Relaxed crystal structures

NbWB2 (Amm2), relaxed in r2SCAN:
{"group": "Amm2", "cell": {"a": 3.124, "b": 3.229, "c": 8.583}, "sites": [["Nb", "2a", 0, 0, 0], ["W", "2b", 0.5, 0, 0.2901], ["B", "2a", 0, 0, 0.7077], ["B", "2b", 0.5, 0, 0.5884]]}

LaNbSi3 (P63/mmc), relaxed in PBEsol:
{"group": "P6_3/mmc", "cell": {"a": 6.18, "c": 5.74}, "sites": [["La", "2c", "1/3", "2/3", 0.25], ["Nb", "2a", 0, 0, 0], ["Si", "6h", 0.7966, 0.5932, 0.25]]}

Nb2Mo2C3 (C2/m), relaxed in r2SCAN:
{"group": "C2/m", "cell": {"a": 10.412, "b": 3.117, "c": 5.383, "beta": 103.63}, "sites": [["Nb", "4i", 0.378, 0, 0.1322], ["Mo", "4i", 0.1422, 0, 0.3561], ["C", "2a", 0, 0, 0], ["C", "4i", 0.2481, 0, 0.7531]]}
